Relaxed surfaces of Sc2TeAl (Cmcm)

Miller indices refer to the conventional cell with roughly a = 4.1 Å, b = 22.6 Å, c = 4.0 Å. A slab's termination, or an adsorbate's site, needn't be the most stable one. Unless it was free, the lattice is the bulk crystal's, which may come from another functional.

A (010) slab (4 Al, 8 Sc and 4 Te atoms), relaxed in r2SCAN with the first 10 atoms held:
16
Lattice="4.019 4.1386 0 -4.019 4.1386 0 0 0 23.5141" pbc="T T F"
Te -3.014 4.139 6.092
Te 1.005 4.139 6.092
Sc -1.005 2.069 6.868
Sc -1.005 6.208 6.868
Sc -3.014 4.139 9.106
Sc 1.005 4.139 9.106
Al -1.005 2.069 9.663
Al -1.005 6.208 9.663
Al 1.005 2.069 11.351
Al 1.005 6.208 11.351
Sc -1.005 4.138 11.908
Sc 3.014 4.139 11.908
Sc 0.99 2.069 14.145
Sc 1.02 6.208 14.145
Te -1.005 4.146 14.922
Te 3.014 4.132 14.922
